Relaxed surfaces of TaS2Cl2 (C2/m)

Miller indices refer to the conventional cell with roughly a = 6.2 Å, b = 11.1 Å, c = 6.7 Å, beta = 110.8°. A slab's termination, or an adsorbate's site, needn't be the most stable one. Unless it was free, the lattice is the bulk crystal's, which may come from another functional.

A (001) slab (12 Cl, 12 S and 6 Ta atoms), relaxed in r2SCAN+rVV10:
30
Lattice="6.2186 0 0 3.1093 5.5423 0 0 0 31.4388" pbc="T T F"
S 4.886 0 7.436
Cl 6.974 2.313 8.038
Cl 3.865 3.23 8.038
S 3.228 0 8.598
Ta 5.055 1.421 9.473
Ta 8.164 4.122 9.473
S 0.666 0 10.349
Cl 3.137 2.319 10.905
Cl 6.246 3.223 10.905
S 5.227 0 11.509
S 2.555 0 13.684
Cl 4.647 2.318 14.286
Cl 7.757 3.224 14.286
S 0.898 0 14.846
Ta 2.728 1.422 15.719
Ta 5.838 4.121 15.719
S 4.559 0 16.593
Cl 7.028 2.318 17.152
Cl 3.918 3.224 17.152
S 2.901 0 17.755
S 0.23 0 19.929
Cl 2.32 2.319 20.534
Cl 5.429 3.223 20.534
S 4.79 0 21.09
Ta 6.62 1.421 21.966
Ta 3.511 4.122 21.966
S 2.229 0 22.841
Cl 4.701 2.313 23.401
Cl 7.81 3.23 23.401
S 0.571 0 24.003

A (001) slab (16 Cl, 16 S and 8 Ta atoms), relaxed in r2SCAN+rVV10 with the first 14 atoms held:
40
Lattice="6.2186 0 0 3.1093 5.5423 0 0 0 37.6725" pbc="T T F"
S 0.898 0 14.846
Ta 2.728 1.422 15.719
Ta 5.838 4.121 15.719
S 4.559 0 16.593
Cl 7.028 2.318 17.152
Cl 3.918 3.224 17.152
S 2.902 0 17.755
S 0.228 0 19.917
Cl 2.321 2.318 20.52
Cl 5.43 3.224 20.52
S 4.789 0 21.08
Ta 6.62 1.422 21.953
Ta 3.511 4.121 21.953
S 2.232 0 22.826
S 4.886 0 7.436
Cl 6.974 2.313 8.038
Cl 3.865 3.23 8.038
S 3.228 0 8.598
Ta 5.055 1.421 9.473
Ta 8.164 4.122 9.473
S 0.666 0 10.349
Cl 3.137 2.319 10.905
Cl 6.246 3.223 10.905
S 5.227 0 11.509
S 2.555 0 13.684
Cl 4.647 2.318 14.286
Cl 7.757 3.224 14.286
Cl 4.701 2.318 23.386
Cl 7.81 3.224 23.386
S 0.574 0 23.989
S 4.122 0 26.163
Cl 6.212 2.319 26.768
Cl 3.102 3.223 26.768
S 2.463 0 27.324
Ta 4.293 1.421 28.2
Ta 7.403 4.122 28.2
S 6.121 0 29.075
Cl 2.374 2.313 29.635
Cl 5.483 3.23 29.635
S 4.462 0 30.237
